Relaxed structures from a DFT study of Mn on C's site in SiC (P63mc)

They can include metastable forms and reference structures, such as a clean host or a free molecule. Learned potentials proposed many of the starting structures, and made any amorphous part.

A periodic cell (C91MnSi92, charge +2, atomic moments summing to 2.7 μB), relaxed in r2SCAN:
184
Lattice="1.5389 7.9964 10.0772 10.7724 7.9964 0 -9.2335 10.6619 0" pbc="T T T"
Si -3.084 5.341 0
Si -1.543 7.995 0.002
Si 1.533 7.999 0
Si -3.078 10.659 0
Si -0.004 10.658 0.002
Si -1.544 13.321 0
Si 1.536 13.321 -0.001
Mn 9.601 8.673 1.41
C 1.587 2.715 1.888
C 0.002 5.336 1.888
C 3.089 5.349 1.882
C -4.634 7.999 1.884
C -1.548 7.997 1.889
C 1.537 7.998 1.888
C 4.622 8.003 1.884
C 7.68 8.001 1.884
C -6.193 10.682 1.873
C -3.097 10.658 1.888
C -0.011 10.656 1.889
C 3.07 10.66 1.885
C 6.138 10.677 1.884
C 9.224 10.675 1.886
C -4.612 13.328 1.886
C -1.548 13.303 1.888
C 1.536 13.315 1.887
C 4.602 13.337 1.885
C 7.688 13.328 1.888
C -0.021 15.923 1.89
C -3.077 15.989 1.886
C 3.037 16.01 1.873
Si -1.54 4.471 2.528
Si 1.559 4.486 2.524
Si -3.087 7.114 2.52
Si -0.006 7.117 2.517
Si 3.079 7.118 2.516
Si 6.136 7.093 2.527
Si -4.631 9.768 2.52
Si -1.551 9.77 2.521
Si 1.53 9.774 2.518
Si 4.603 9.778 2.52
Si -3.084 12.428 2.521
Si -0.005 12.426 2.522
Si 3.073 12.433 2.519
Si -6.139 12.458 2.528
Si 6.142 12.456 2.524
Si -4.618 15.105 2.518
Si -1.567 15.06 2.528
Si 1.527 15.073 2.529
Si 4.606 15.111 2.52
Si 3.096 17.756 2.525
Si 7.632 9.811 2.572
Si 10.877 9.956 2.654
Si -0.104 17.585 2.654
C 1.542 4.453 4.415
C -0.004 7.11 4.41
C 3.079 7.112 4.408
C -4.635 9.776 4.409
C -1.548 9.772 4.415
C 1.534 9.774 4.412
C 4.616 9.775 4.411
C 7.691 9.775 4.435
C -6.158 12.448 4.418
C -3.084 12.434 4.413
C -0.004 12.434 4.417
C 3.073 12.439 4.411
C 6.148 12.443 4.415
C 9.226 12.444 4.413
C -4.616 15.103 4.409
C -1.546 15.092 4.419
C 1.529 15.098 4.419
C 4.601 15.112 4.409
C 7.686 15.108 4.413
C -3.081 17.767 4.411
C 3.049 17.784 4.394
C -0.02 17.741 4.481
C 1.551 20.467 4.481
Si -0.003 5.335 5.032
Si -1.545 7.997 5.032
Si 1.538 7.997 5.023
Si 4.615 7.998 5.029
Si -3.088 10.661 5.033
Si -0.006 10.658 5.033
Si 3.074 10.665 5.027
Si 6.142 10.671 5.049
Si -4.612 13.329 5.04
Si -1.545 13.316 5.041
Si 1.535 13.319 5.039
Si 4.606 13.331 5.035
Si 7.683 13.334 5.037
Si -6.147 15.998 5.03
Si -3.081 15.986 5.039
Si 3.061 15.989 5.037
Si 6.144 15.995 5.033
Si 4.61 18.671 5.036
Si 9.221 10.682 5.065
Si -0.01 15.957 5.078
Si -1.561 18.657 5.064
Si 1.526 18.665 5.054
Si 3.101 21.349 5.076
C 1.545 7.992 6.917
C -3.085 10.66 6.921
C -0.001 10.661 6.929
C 3.079 10.669 6.913
C 6.152 10.664 6.931
C -4.617 13.325 6.926
C -1.541 13.324 6.927
C 1.537 13.328 6.926
C 4.613 13.331 6.923
C 7.689 13.328 6.924
C 10.766 13.323 6.916
C -6.145 15.987 6.913
C -3.077 15.989 6.924
C -0.005 15.981 6.948
C 3.07 15.999 6.922
C 6.148 15.994 6.919
C 9.232 15.991 6.928
C -4.606 18.654 6.912
C -1.543 18.657 6.939
C 1.533 18.659 6.931
C 4.605 18.657 6.921
C -0.006 21.326 6.939
C 3.083 21.33 6.946
Si 0.002 8.882 7.524
Si 3.1 8.893 7.509
Si -1.549 11.551 7.545
Si 1.544 11.555 7.545
Si 9.228 14.209 7.544
Si -7.689 16.858 7.509
Si -4.612 16.879 7.549
Si 7.683 16.883 7.542
Si 4.616 11.557 7.554
Si 7.688 11.554 7.563
Si -3.08 14.213 7.558
Si -0.003 14.206 7.568
Si 3.075 14.219 7.554
Si 6.151 14.218 7.553
Si -1.545 16.877 7.567
Si 1.533 16.88 7.566
Si 4.611 16.882 7.555
Si -3.078 19.549 7.56
Si -0.005 19.547 7.567
Si 3.074 19.548 7.564
Si 6.149 19.545 7.552
Si 1.536 22.212 7.563
Si 4.625 22.211 7.562
C 3.127 8.9 9.401
C -1.554 11.559 9.444
C 1.55 11.56 9.444
C 3.078 14.221 9.449
C 6.156 14.218 9.448
C 9.23 14.201 9.443
C -4.617 16.88 9.447
C 4.61 16.881 9.45
C 7.677 16.888 9.441
C 10.76 16.888 9.44
C 6.151 19.543 9.448
C 3.088 24.826 9.402
C 4.615 11.554 9.45
C -3.082 14.215 9.452
C -0.002 14.211 9.458
C -1.543 16.879 9.457
C 1.534 16.88 9.456
C -3.073 19.548 9.453
C -0.002 19.543 9.456
C 3.073 19.544 9.454
C -1.543 22.21 9.454
C 1.535 22.211 9.455
C 4.619 22.204 9.454
Si 1.642 7.935 9.851
Si -0.002 10.732 10.023
Si 9.172 15.96 10.021
Si 3.083 10.67 10.07
Si 1.543 13.341 10.076
Si 4.617 13.333 10.072
Si 7.684 13.318 10.074
Si -3.079 15.99 10.073
Si 6.142 15.991 10.072
Si -4.599 18.656 10.057
Si 4.611 18.657 10.075
Si 7.685 18.663 10.072
Si -3.08 21.324 10.076
Si 6.154 21.319 10.074
Si 1.534 23.98 10.072
Si 4.627 23.972 10.058

A periodic cell (C47MnSi48, atomic moments summing to 1 μB), relaxed in r2SCAN:
96
Lattice="0 0 10.0772 9.2335 5.3309 0 0 10.6619 0" pbc="T T T"
Si 0.008 5.32 0.001
Si 6.146 5.321 0.004
Si 4.626 7.983 0.002
Si 4.624 13.315 0.001
Si 7.695 13.3 0.003
Si 0.014 10.653 0.294
C 1.574 2.733 1.874
C 0.006 5.334 1.892
C 3.096 5.305 1.888
C 6.09 5.309 1.876
C 1.615 7.861 1.861
C 4.637 7.975 1.893
C 7.628 8.108 1.86
C 3.169 10.634 1.873
C 6.156 10.666 1.887
C 4.607 13.305 1.89
C 7.657 13.256 1.875
Si 9.186 7.38 2.442
Si 1.762 9.574 2.446
Si 4.594 4.409 2.523
Si 1.558 4.476 2.524
Si 3.132 7.045 2.523
Si 0.006 7.11 2.516
Si 6.176 7.088 2.515
Si 4.67 9.748 2.524
Si 7.681 9.829 2.525
Si 3.064 12.414 2.517
Si 6.13 12.411 2.523
Si 7.565 15.012 2.455
Mn 0.094 10.695 2.9
C 0.005 1.766 4.396
C 1.55 4.435 4.419
C 4.626 4.429 4.419
C 0.011 7.098 4.409
C 3.091 7.091 4.419
C 6.166 7.098 4.409
C 1.55 9.755 4.395
C 4.631 9.762 4.419
C 7.701 9.768 4.421
C 3.082 12.427 4.411
C 6.162 12.431 4.419
C 7.716 15.1 4.402
Si 1.552 2.651 5.042
Si 0.01 5.321 5.04
Si 3.09 5.318 5.049
Si 6.17 5.33 5.041
Si 1.542 7.978 5.045
Si 4.628 7.985 5.04
Si 7.696 7.981 5.043
Si 3.088 10.658 5.041
Si 6.165 10.655 5.048
Si 4.626 13.316 5.042
Si 7.716 13.315 5.041
Si 0.007 10.648 5.144
C 1.544 2.647 6.941
C 0.01 5.318 6.923
C 3.088 5.317 6.928
C 6.174 5.322 6.942
C 1.543 7.988 6.944
C 4.625 7.984 6.923
C 7.703 7.978 6.942
C 3.079 10.653 6.94
C 6.165 10.652 6.927
C 4.627 13.316 6.925
C 7.713 13.321 6.943
C 0.011 10.652 6.983
Si 0.008 3.546 7.565
Si 3.091 3.541 7.557
Si 1.548 6.202 7.556
Si 4.625 6.209 7.558
Si 7.71 6.206 7.621
Si 0.012 8.88 7.622
Si 3.09 8.873 7.562
Si 6.16 8.876 7.555
Si 1.545 11.537 7.619
Si 4.628 11.541 7.556
Si 7.706 11.536 7.558
Si 6.166 14.203 7.564
C 3.095 3.545 9.445
C 1.549 6.192 9.442
C 4.619 6.211 9.447
C 6.149 8.883 9.441
C 4.632 11.545 9.445
C 7.705 11.533 9.447
C 0.005 3.544 9.457
C 7.71 6.207 9.53
C 0.013 8.877 9.531
C 3.09 8.87 9.454
C 1.546 11.538 9.528
C 6.164 14.204 9.456
Si 1.556 2.671 10.076
Si 3.088 5.315 10.076
Si 1.56 7.957 10.07
Si 7.681 8.007 10.069
Si 3.105 10.65 10.075
Si 6.162 10.655 10.075

A periodic cell (C47MnSi48, charge +1, atomic moments summing to 1.8 μB), relaxed in r2SCAN:
96
Lattice="0 0 10.0772 9.2335 5.3309 0 0 10.6619 0" pbc="T T T"
Si 0.022 5.326 -0.001
Si 6.171 10.646 0
Mn 8.402 5.815 1.53
C 1.611 2.735 1.887
C 0.015 5.32 1.888
C 6.175 5.324 1.892
C 3.103 5.37 1.883
C 1.502 8.034 1.867
C 4.614 7.995 1.883
C 7.707 7.978 1.89
C 6.138 10.612 1.885
C 3.033 10.674 1.869
C 7.67 13.229 1.885
C 4.633 13.318 1.887
Si 1.367 9.875 2.43
Si 4.619 4.436 2.523
Si 1.582 4.494 2.52
Si 0.005 7.089 2.515
Si 3.061 7.145 2.509
Si 6.141 7.113 2.549
Si 4.578 9.764 2.509
Si 7.701 9.767 2.523
Si 3.095 12.443 2.517
Si 6.133 12.373 2.52
Si 0.121 2.012 2.675
Si 7.553 14.882 2.67
C 4.619 4.442 4.414
C 1.551 4.455 4.412
C 0.001 7.102 4.408
C 3.08 7.118 4.398
C 6.166 7.099 4.43
C 1.508 9.792 4.36
C 4.609 9.764 4.399
C 7.695 9.769 4.414
C 3.084 12.441 4.41
C 6.152 12.419 4.412
C 0.021 1.821 4.498
C 7.666 15.063 4.494
Si -0.001 0 5.024
Si 0.006 5.329 5.037
Si 3.087 5.344 5.036
Si 1.54 8.01 5.002
Si 4.616 7.996 5.038
Si 6.149 10.646 5.037
Si 3.068 10.654 5.002
Si 4.623 13.321 5.038
Si 1.579 2.694 5.069
Si 6.141 5.325 5.071
Si 7.69 8.01 5.07
Si 7.69 13.278 5.069
C 1.568 2.68 6.933
C 0.014 5.322 6.923
C 3.095 5.329 6.923
C 1.561 7.985 6.889
C 4.629 7.989 6.923
C 7.707 7.991 6.949
C 3.098 10.649 6.889
C 6.166 10.648 6.924
C 0.018 10.652 6.915
C 4.631 13.319 6.924
C 7.697 13.295 6.933
C 6.167 5.323 6.95
Si 1.556 6.213 7.546
Si 7.713 6.21 7.548
Si 0.019 8.843 7.496
Si 3.09 8.879 7.54
Si 4.631 11.54 7.548
Si 1.585 11.556 7.498
Si 0.021 3.552 7.559
Si 3.106 3.557 7.566
Si 4.626 6.218 7.561
Si 6.162 8.877 7.561
Si 7.707 11.525 7.565
Si 6.168 14.199 7.559
C 1.562 6.207 9.443
C 0.026 8.808 9.377
C 3.094 8.877 9.44
C 4.644 11.538 9.445
C 1.621 11.568 9.378
C 0.024 3.549 9.453
C 3.103 3.553 9.458
C 4.636 6.215 9.454
C 7.718 6.205 9.457
C 6.17 8.872 9.453
C 7.711 11.532 9.457
C 6.173 14.199 9.452
Si 0.131 10.587 9.783
Si 1.561 2.666 10.071
Si 3.096 5.329 10.075
Si 6.155 5.303 10.06
Si 1.561 7.975 10.062
Si 4.629 7.989 10.074
Si 7.719 8.01 10.058
Si 3.109 10.655 10.063
Si 4.631 13.312 10.076
Si 7.706 13.309 10.07

A periodic cell (C47MnSi48, charge +3, net moment 4 μB), relaxed in HSE06:
96
Lattice="0 0 10.0772 9.2335 5.3309 0 0 10.6619 0" pbc="T T T"
Si 1.549 2.667 0.012
Si 0.01 5.324 0.014
Si 3.076 5.312 0.011
Si 1.557 7.966 0.002
Si 4.617 7.976 0.006
Si 3.096 10.63 0.004
Si 6.155 10.642 0.011
Si 4.611 13.292 0.014
Si 7.68 13.288 0.009
Mn 8.134 5.952 1.422
C 1.607 2.702 1.903
C 0.011 5.301 1.901
C 3.096 5.342 1.896
C 6.178 5.303 1.896
C 1.503 8 1.89
C 4.605 7.982 1.894
C 7.711 7.962 1.896
C 6.14 10.605 1.897
C 3.041 10.657 1.892
C 7.679 13.223 1.901
C 4.631 13.302 1.901
Si 4.607 4.41 2.544
Si 1.57 4.468 2.542
Si 3.074 7.104 2.538
Si 4.603 9.746 2.538
Si 7.7 9.766 2.544
Si 3.101 12.431 2.545
Si 6.132 12.368 2.542
Si 9.232 12.39 2.544
Si 6.104 7.117 2.587
Si 1.549 9.746 2.559
Si 0.139 1.97 2.692
Si 7.582 14.861 2.683
C 1.546 4.431 4.428
C 4.615 4.421 4.426
C 3.078 7.093 4.421
C 6.157 7.086 4.448
C 4.611 9.75 4.421
C 1.523 9.763 4.427
C 7.694 9.755 4.427
C 3.082 12.423 4.431
C 6.151 12.407 4.428
C 9.232 12.412 4.429
C 0.021 1.784 4.508
C 7.682 15.053 4.501
Si 1.539 7.964 5.04
Si 3.089 10.648 5.041
Si 1.579 2.677 5.084
Si 0.006 5.308 5.057
Si 3.08 5.319 5.055
Si 6.132 5.307 5.067
Si 4.605 7.984 5.06
Si 7.686 7.999 5.069
Si 0.001 10.641 5.065
Si 6.149 10.635 5.054
Si 4.622 13.303 5.058
Si 7.688 13.258 5.081
C 0.006 5.309 6.941
C 3.085 5.312 6.939
C 6.148 5.305 6.948
C 1.552 7.967 6.922
C 4.617 7.976 6.941
C 7.695 7.986 6.949
C 3.093 10.636 6.923
C 6.158 10.635 6.938
C 4.621 13.303 6.942
C 7.686 13.279 6.947
C 1.559 2.668 6.95
C 0.007 10.637 6.987
Si 7.662 6.218 7.507
Si 0.003 8.793 7.507
Si 1.603 11.564 7.508
Si 0.013 3.545 7.565
Si 3.1 3.546 7.58
Si 1.548 6.191 7.567
Si 4.607 6.206 7.565
Si 3.083 8.863 7.562
Si 6.145 8.871 7.566
Si 4.63 11.527 7.567
Si 7.696 11.505 7.579
Si 6.154 14.179 7.563
C 7.686 6.202 9.444
C 0.004 8.807 9.424
C 1.592 11.556 9.426
C 0.02 3.547 9.46
C 3.087 3.537 9.473
C 1.547 6.201 9.465
C 4.613 6.204 9.461
C 3.08 8.864 9.461
C 6.15 8.866 9.46
Si 0.068 10.601 9.474
C 4.621 11.524 9.465
C 7.698 11.522 9.472
C 6.155 14.173 9.458
Si 6.093 5.262 10.037
Si 7.705 8.056 10.036

A periodic cell (C47MnSi48, charge +2, net moment 3 μB), relaxed in HSE06:
96
Lattice="0 0 10.0772 9.2335 5.3309 0 0 10.6619 0" pbc="T T T"
Mn 8.076 6.007 1.388
C 1.518 8.013 1.849
C 1.613 2.712 1.872
C 0.025 5.317 1.87
C 6.165 5.325 1.871
C 3.108 5.356 1.864
C 4.613 8.003 1.863
C 7.709 7.995 1.872
C 6.158 10.625 1.867
C 3.06 10.676 1.852
C 7.696 13.248 1.87
C 4.646 13.319 1.868
Si 4.623 4.427 2.511
Si 1.583 4.478 2.509
Si 0.012 7.078 2.509
Si 3.082 7.119 2.5
Si 1.577 9.756 2.499
Si 4.617 9.769 2.499
Si 7.715 9.78 2.515
Si 3.112 12.45 2.51
Si 6.152 12.391 2.509
Si 0.133 1.956 2.641
Si 6.111 7.135 2.553
Si 7.612 14.91 2.633
C 1.561 4.445 4.397
C 4.631 4.439 4.396
C 0.014 7.099 4.396
C 3.093 7.112 4.385
C 6.172 7.101 4.416
C 1.534 9.782 4.364
C 4.627 9.767 4.385
C 7.71 9.767 4.4
C 3.098 12.439 4.397
C 6.168 12.424 4.396
C 0.037 1.801 4.466
C 7.694 15.068 4.46
Si 0.021 5.324 5.025
Si 3.096 5.335 5.02
Si 6.156 5.322 5.045
Si 1.552 7.987 5.004
Si 4.624 7.998 5.027
Si 7.706 8.006 5.047
Si 0.01 10.659 5.021
Si 3.099 10.663 5.005
Si 6.167 10.652 5.022
Si 4.638 13.322 5.024
Si 1.588 2.686 5.054
Si 7.705 13.283 5.052
C 1.574 2.674 6.921
C 0.02 5.322 6.908
C 3.101 5.326 6.904
C 6.176 5.325 6.927
C 1.567 7.986 6.884
C 4.637 7.991 6.906
C 7.716 7.989 6.928
C 3.107 10.649 6.884
C 0.031 10.65 6.904
C 6.175 10.65 6.905
C 4.639 13.32 6.907
C 7.709 13.299 6.919
Si 0.031 3.553 7.537
Si 3.113 3.555 7.547
Si 1.562 6.209 7.529
Si 4.629 6.218 7.532
Si 7.723 6.209 7.519
Si 0.026 8.849 7.493
Si 3.099 8.878 7.524
Si 6.168 8.882 7.535
Si 4.642 11.543 7.531
Si 7.715 11.528 7.548
Si 1.59 11.554 7.496
Si 6.176 14.198 7.533
C 3.106 3.55 9.441
C 0.035 3.554 9.433
C 1.563 6.206 9.426
C 4.624 6.22 9.427
C 7.714 6.213 9.427
C 0.036 8.823 9.382
C 3.1 8.876 9.423
C 6.166 8.886 9.429
C 4.647 11.543 9.428
C 7.717 11.538 9.443
C 1.617 11.557 9.385
C 6.176 14.197 9.429
Si 0.134 10.589 9.829
Si 6.117 5.293 10.005
Si 1.572 7.972 10.033
Si 4.633 7.993 10.049
Si 7.715 8.056 10.006
Si 3.121 10.65 10.035
Si 1.568 2.662 10.054
Si 0.026 5.332 10.057
Si 3.092 5.324 10.054
Si 6.174 10.659 10.056
Si 4.634 13.312 10.056
Si 7.713 13.313 10.052

A periodic cell (C47MnSi48, charge +1, net moment 2 μB), relaxed in HSE06:
96
Lattice="0 0 10.0772 9.2335 5.3309 0 0 10.6619 0" pbc="T T T"
Mn 0.84 11.145 1.533
C 1.519 2.649 1.892
C 4.613 2.664 1.88
C 3.093 5.296 1.884
C 6.199 5.347 1.866
C 1.558 7.901 1.883
C 4.598 7.994 1.887
C 7.621 8.062 1.882
C 9.223 10.648 1.887
C 3.053 10.653 1.892
C 6.13 10.693 1.884
C 7.728 13.358 1.867
Si 7.859 4.538 2.429
Si 1.537 4.438 2.523
Si 4.652 4.432 2.51
Si 3.097 7.051 2.52
Si 6.132 7.114 2.515
Si 4.612 9.775 2.523
Si 7.654 9.819 2.52
Si 9.225 12.416 2.515
Si 6.163 12.474 2.51
Si 3.086 1.782 2.551
Si 9.109 7.349 2.68
Si 1.685 9.545 2.682
C 3.066 1.77 4.432
C 1.539 4.44 4.414
C 4.621 4.436 4.399
C 7.725 4.461 4.361
C -0.001 7.1 4.408
C 3.08 7.092 4.411
C 6.148 7.112 4.408
C 4.614 9.775 4.415
C 7.682 9.784 4.411
C 6.152 12.447 4.399
C 9.212 7.148 4.501
C 1.563 9.734 4.502
Si 4.619 2.667 5.035
Si 3.085 5.319 5.036
Si 6.165 5.326 4.999
Si 9.232 5.331 5.034
Si 4.61 7.993 5.038
Si 6.149 10.674 5.035
Si 9.227 10.659 5.038
Si 7.694 13.338 5
Si 1.543 2.68 5.069
Si 1.544 7.948 5.071
Si 7.655 8.025 5.07
Si 3.092 10.658 5.07
C 1.528 2.66 6.949
C 4.605 2.659 6.922
C 3.068 5.315 6.924
C 6.137 5.318 6.888
C 9.216 5.321 6.925
C 1.537 7.964 6.935
C 4.603 7.99 6.924
C 7.665 8.011 6.934
C 3.067 10.656 6.949
C 6.137 10.662 6.923
C 9.221 10.653 6.924
C 7.674 13.318 6.888
Si 6.146 3.549 7.538
Si 4.604 6.209 7.543
Si 7.649 6.227 7.499
Si 7.679 11.544 7.543
Si 9.217 14.172 7.499
Si 1.525 0.88 7.552
Si 3.074 3.545 7.562
Si 1.53 6.194 7.564
Si 3.067 8.87 7.558
Si 6.129 8.89 7.564
Si 9.215 8.882 7.558
Si 4.607 11.551 7.562
C 6.143 3.547 9.439
C 4.592 6.21 9.441
C 7.615 6.237 9.379
C 7.674 11.535 9.442
C 9.208 14.139 9.38
C 1.513 0.874 9.461
C 3.066 3.542 9.455
C 1.525 6.2 9.456
C 3.061 8.869 9.452
C 6.132 8.883 9.456
C 9.211 8.879 9.451
C 4.6 11.546 9.455
Si 9.101 5.256 9.78
Si 1.515 2.68 10.057
Si 4.605 2.659 10.072
Si 3.065 5.318 10.075
Si 6.123 5.324 10.061
Si 1.528 7.977 10.066
Si 4.601 7.983 10.075
Si 7.672 7.998 10.066
Si 3.078 10.635 10.058
Si 6.137 10.658 10.075
Si 9.213 10.656 10.075
Si 7.671 13.303 10.061

A periodic cell (C47MnSi48, net moment 1 μB), relaxed in HSE06:
96
Lattice="0 0 10.0772 9.2335 5.3309 0 0 10.6619 0" pbc="T T T"
Si 3.059 5.321 0.001
Si 1.519 7.998 0.004
Si 4.602 7.986 -0.001
Si 7.674 7.99 -0.001
Si 6.138 10.662 0.002
Si 9.213 10.656 0.001
Mn 0.878 11.086 1.472
C 1.536 2.649 1.891
C 3.098 5.301 1.886
C 6.217 5.35 1.859
C 1.563 7.926 1.901
C 4.603 7.997 1.887
C 7.64 8.053 1.892
C 9.229 10.649 1.889
C 3.064 10.657 1.898
C 6.141 10.694 1.887
C 4.621 13.328 1.881
C 7.743 13.367 1.863
Si 7.937 15.237 2.384
Si 1.541 4.426 2.519
Si 4.666 4.437 2.502
Si 0.004 7.091 2.514
Si 3.095 7.063 2.521
Si 6.144 7.118 2.507
Si 4.609 9.782 2.52
Si 7.667 9.805 2.519
Si 3.08 12.439 2.547
Si 6.176 12.483 2.504
Si 9.138 7.223 2.629
Si 1.638 9.599 2.719
C 7.743 15.13 4.341
C 1.543 4.441 4.414
C 4.627 4.436 4.392
C 0.007 7.102 4.41
C 3.087 7.091 4.415
C 6.152 7.114 4.402
C 4.623 9.777 4.416
C 7.688 9.788 4.411
C 3.068 12.429 4.432
C 6.159 12.451 4.396
C 9.212 7.151 4.485
C 1.581 9.721 4.544
Si 0.013 0.007 5.031
Si -0.001 5.329 5.036
Si 3.09 5.318 5.032
Si 6.177 5.324 4.981
Si 4.618 7.994 5.035
Si 6.156 10.677 5.032
Si 4.62 13.328 5.029
Si 7.703 13.35 4.989
Si 1.536 2.675 5.06
Si 1.554 7.946 5.082
Si 7.669 8.024 5.054
Si 3.099 10.656 5.08
C 1.528 2.658 6.946
C 4.606 2.661 6.919
C 3.067 5.316 6.923
C 6.134 5.317 6.87
C 9.213 5.327 6.922
C 1.537 7.961 6.946
C 4.605 7.993 6.924
C 7.665 8.018 6.921
C 6.139 10.666 6.923
C 9.223 10.654 6.926
C 7.677 13.323 6.882
C 3.07 10.659 6.959
Si 6.147 3.552 7.533
Si 4.605 6.209 7.539
Si 7.641 6.232 7.481
Si 7.681 11.55 7.542
Si 9.217 14.183 7.504
Si 1.519 0.879 7.566
Si 3.071 3.545 7.562
Si 1.53 6.197 7.573
Si 3.067 8.872 7.563
Si 6.134 8.892 7.564
Si 9.215 8.881 7.558
Si 4.609 11.554 7.566
C 7.577 6.253 9.339
C 6.141 3.55 9.434
C 4.584 6.213 9.438
C 7.675 11.539 9.44
C 9.201 14.161 9.376
C 1.508 0.873 9.463
C 3.06 3.545 9.454
C 1.521 6.211 9.465
C 3.063 8.871 9.455
C 6.133 8.889 9.457
C 9.21 8.879 9.452
C 4.6 11.551 9.457
Si 9.046 5.289 9.813
Si 1.508 2.67 10.072
Si 4.602 2.664 10.074
Si 6.117 5.332 10.054
Si 3.076 10.636 10.065
Si 7.677 13.311 10.059

A periodic cell (C47MnSi48, charge +2, net moment 3 μB), relaxed in DD-RSH-CAM:
96
Lattice="0 0 10.0772 9.2335 5.3309 0 0 10.6619 0" pbc="T T T"
Mn 8.106 5.991 1.396
C 1.621 2.72 1.869
C 0.024 5.317 1.87
C 6.165 5.321 1.873
C 3.105 5.36 1.866
C 1.519 8.014 1.851
C 4.614 8.003 1.862
C 7.713 7.998 1.873
C 6.15 10.626 1.866
C 3.058 10.674 1.853
C 7.69 13.237 1.868
C 4.644 13.321 1.87
Si 4.619 4.431 2.512
Si 1.583 4.481 2.506
Si 0.009 7.078 2.507
Si 3.085 7.121 2.501
Si 1.552 9.77 2.488
Si 4.614 9.767 2.501
Si 7.71 9.784 2.512
Si 3.112 12.449 2.508
Si 6.147 12.388 2.507
Si 6.11 7.137 2.559
Si 0.149 1.984 2.664
Si 7.595 14.882 2.658
C 1.559 4.447 4.395
C 4.627 4.439 4.398
C 0.011 7.099 4.394
C 3.091 7.11 4.386
C 6.171 7.104 4.423
C 1.532 9.781 4.361
C 4.625 9.767 4.386
C 7.706 9.773 4.397
C 3.094 12.44 4.395
C 6.165 12.425 4.395
C 0.035 1.809 4.481
C 7.688 15.065 4.477
Si 0.019 5.325 5.024
Si 3.092 5.335 5.022
Si 6.15 5.322 5.047
Si 1.551 7.987 5.002
Si 4.62 7.999 5.027
Si 7.704 8.014 5.048
Si 0.011 10.66 5.021
Si 3.095 10.663 5.002
Si 6.163 10.654 5.022
Si 4.635 13.321 5.025
Si 1.589 2.691 5.058
Si 7.702 13.279 5.056
C 1.577 2.677 6.921
C 0.022 5.324 6.908
C 3.103 5.327 6.907
C 6.173 5.322 6.926
C 1.569 7.986 6.881
C 4.634 7.991 6.907
C 7.715 7.993 6.927
C 0.028 10.649 6.907
C 3.106 10.65 6.882
C 6.176 10.65 6.906
C 4.638 13.319 6.908
C 7.708 13.296 6.919
Si 0.032 3.555 7.533
Si 3.114 3.556 7.548
Si 1.564 6.211 7.529
Si 4.631 6.22 7.534
Si 7.717 6.212 7.514
Si 0.026 8.843 7.488
Si 3.098 8.88 7.524
Si 6.167 8.881 7.534
Si 4.642 11.541 7.529
Si 7.716 11.527 7.547
Si 1.592 11.557 7.489
Si 6.176 14.196 7.533
C 0.039 3.558 9.429
C 3.11 3.55 9.442
C 1.569 6.205 9.427
C 4.627 6.22 9.428
C 7.719 6.21 9.422
C 0.039 8.811 9.373
C 3.1 8.879 9.425
C 6.166 8.884 9.428
C 4.651 11.54 9.428
C 7.719 11.534 9.441
C 1.627 11.563 9.374
C 6.177 14.189 9.429
Si 0.153 10.577 9.795
Si 6.117 5.285 10.001
Si 1.573 7.97 10.035
Si 4.633 7.992 10.05
Si 7.719 8.06 10
Si 3.122 10.654 10.036
Si 1.57 2.666 10.051
Si 0.03 5.333 10.058
Si 3.096 5.323 10.057
Si 6.177 10.657 10.057
Si 4.634 13.308 10.058
Si 7.715 13.308 10.051

A periodic cell (C47MnSi48, charge +1, net moment 2 μB), relaxed in DD-RSH-CAM:
96
Lattice="0 0 10.0772 9.2335 5.3309 0 0 10.6619 0" pbc="T T T"
Si 3.064 5.319 0
Si 6.138 10.656 -0.001
Mn 0.864 11.158 1.526
C 1.523 2.662 1.893
C 4.613 2.664 1.881
C 3.094 5.297 1.884
C 6.184 5.346 1.869
C 1.559 7.89 1.878
C 4.599 7.994 1.887
C 7.612 8.068 1.877
C 3.067 10.649 1.893
C 9.223 10.649 1.887
C 6.132 10.692 1.883
C 7.719 13.346 1.87
Si 7.83 4.522 2.446
Si 1.54 4.446 2.521
Si 4.644 4.431 2.511
Si 3.1 7.048 2.516
Si 6.131 7.111 2.514
Si 4.62 9.772 2.522
Si 7.654 9.823 2.516
Si 9.222 12.417 2.514
Si 6.159 12.468 2.511
Si 3.093 1.786 2.555
Si 9.102 7.398 2.698
Si 1.724 9.515 2.7
C 3.066 1.77 4.435
C 1.538 4.444 4.412
C 4.617 4.436 4.4
C 7.714 4.454 4.377
C 3.079 7.094 4.408
C 6.149 7.111 4.408
C 4.617 9.772 4.413
C 7.684 9.783 4.408
C 6.15 12.443 4.399
C 9.232 12.433 4.408
C 9.212 7.149 4.509
C 1.564 9.734 4.511
Si 4.62 2.667 5.037
Si 3.083 5.322 5.036
Si 6.158 5.324 5.003
Si 9.226 5.327 5.032
Si 4.611 7.991 5.037
Si 6.151 10.672 5.035
Si 9.227 10.66 5.037
Si 7.689 13.335 5.004
Si 1.543 2.684 5.069
Si 1.544 7.947 5.075
Si 7.654 8.026 5.074
Si 3.096 10.655 5.07
C 1.53 2.664 6.945
C 4.605 2.659 6.923
C 3.067 5.315 6.924
C 6.134 5.318 6.89
C 9.215 5.32 6.928
C 1.539 7.961 6.935
C 4.604 7.989 6.924
C 7.663 8.014 6.934
C 3.072 10.655 6.947
C 6.137 10.661 6.923
C 9.22 10.654 6.924
C 7.672 13.315 6.891
Si 1.531 0.884 7.541
Si 6.146 3.549 7.54
Si 4.603 6.209 7.546
Si 7.643 6.231 7.495
Si 7.678 11.543 7.546
Si 9.217 14.165 7.496
Si 3.075 3.546 7.562
Si 1.53 6.192 7.566
Si 3.068 8.869 7.555
Si 6.128 8.89 7.566
Si 9.215 8.883 7.555
Si 4.609 11.551 7.563
C 1.518 0.876 9.444
C 6.144 3.548 9.441
C 4.591 6.209 9.443
C 7.608 6.241 9.374
C 3.064 8.866 9.449
C 9.21 8.883 9.448
C 7.673 11.534 9.443
C 9.208 14.132 9.375
C 3.069 3.543 9.455
C 1.525 6.2 9.456
C 6.131 8.884 9.456
C 4.603 11.548 9.456
Si 9.096 5.253 9.735
Si 1.516 2.688 10.05
Si 4.606 2.66 10.073
Si 6.121 5.325 10.065
Si 1.529 7.976 10.064
Si 4.603 7.981 10.076
Si 7.671 8 10.063
Si 3.086 10.632 10.051
Si 9.213 10.658 10.076
Si 7.671 13.301 10.065
